Relaxed point defects in MgHf3N4 (Pm-3m)

Each is one defect in a periodic cell, named by the atoms that it adds and removes. Nearby atoms may have rearranged, and its site needn't be the most stable one. Unless it was free, the lattice is the bulk crystal's, which may come from another functional.

One interstitial Ar atom (ArHf24Mg8N32), relaxed in r2SCAN with the lattice free:
65
Lattice="9.0665 -0.0112 -0.0112 -0.0112 9.0665 -0.0112 9.044 9.044 9.044" pbc="T T T"
Mg 4.63 -0.004 -0.004
N 6.756 0.006 0.006
N 4.551 2.317 -0.003
Mg 4.548 4.548 -0.001
Mg -0.004 4.63 -0.004
N 2.317 4.551 -0.003
N 6.741 4.557 -0.004
N 4.557 6.741 -0.004
Hf 6.703 6.703 0.004
N 0.006 6.756 0.006
Ar 0.786 0.786 0.786
N 2.285 2.285 2.285
Hf 4.545 2.284 2.284
N 6.807 2.258 2.258
Hf 2.284 4.545 2.284
N 4.529 4.529 2.283
Hf 6.772 4.533 2.291
N 9.063 4.54 2.305
N 2.258 6.807 2.258
Hf 4.533 6.772 2.291
N 6.788 6.788 2.261
Hf 9.048 6.805 2.312
Hf 6.805 9.048 2.312
N 4.54 9.063 2.305
Hf 9.016 2.396 2.396
Hf 2.396 9.016 2.396
N 8.89 8.89 2.62
Mg 4.525 4.525 4.525
N 6.771 4.529 4.529
Mg 9.066 4.537 4.537
N 11.349 4.518 4.518
N 9.062 6.73 4.546
N 4.529 6.771 4.529
Hf 6.764 6.764 4.535
Hf 11.357 6.761 4.522
Mg 4.537 9.066 4.537
N 6.73 9.062 4.546
N 11.372 9.052 4.528
N 4.518 11.349 4.518
Hf 11.339 11.339 4.522
Hf 6.761 11.357 4.522
N 9.052 11.372 4.528
Mg 9.051 9.051 4.608
Hf 9.07 6.692 6.692
Hf 6.692 9.07 6.692
N 9.061 9.061 6.734
N 13.612 9.051 6.718
N 9.051 13.612 6.718
N 13.584 13.584 6.749
N 6.791 6.791 6.791
N 11.327 6.776 6.776
Hf 13.601 6.753 6.753
Hf 11.379 9.037 6.794
N 6.776 11.327 6.776
N 11.314 11.314 6.784
Hf 13.588 11.346 6.75
Hf 9.037 11.379 6.794
Hf 6.753 13.601 6.753
Hf 11.346 13.588 6.75
Mg 8.618 8.618 8.618
N 11.687 8.879 8.879
N 8.879 11.687 8.879
Hf 15.861 11.368 9.025
Hf 11.451 11.451 8.994
Hf 11.368 15.861 9.025
